Relaxed surfaces of CuInPb2 (I4/mcm)

Miller indices refer to the conventional cell with roughly a = 6.6 Å, c = 17.8 Å. A slab's termination, or an adsorbate's site, needn't be the most stable one. Unless it was free, the lattice is the bulk crystal's, which may come from another functional.

A (001) slab (8 Cu, 8 In and 16 Pb atoms), relaxed in r2SCAN:
32
Lattice="6.6369 0 0 0 6.6369 0 0 0 29.137" pbc="T T F"
Pb 4.558 1.24 7.258
Pb 1.24 2.079 7.258
Pb 5.397 4.558 7.258
Pb 2.079 5.397 7.258
Cu 0 0 8.925
Cu 3.318 3.318 8.925
In 2.28 1.038 10.092
In 5.599 2.28 10.092
In 1.038 4.356 10.092
In 4.356 5.599 10.092
Cu 0 0 11.441
Cu 3.318 3.318 11.441
Pb 4.553 1.235 13.061
Pb 1.235 2.083 13.061
Pb 5.402 4.553 13.061
Pb 2.083 5.402 13.061
Pb 2.083 1.235 16.076
Pb 5.402 2.083 16.076
Pb 1.235 4.553 16.076
Pb 4.553 5.402 16.076
Cu 0 0 17.696
Cu 3.318 3.318 17.696
In 4.356 1.038 19.045
In 1.038 2.28 19.045
In 5.599 4.356 19.045
In 2.28 5.599 19.045
Cu 0 0 20.212
Cu 3.318 3.318 20.212
Pb 2.079 1.24 21.879
Pb 5.397 2.079 21.879
Pb 1.24 4.558 21.879
Pb 4.558 5.397 21.879
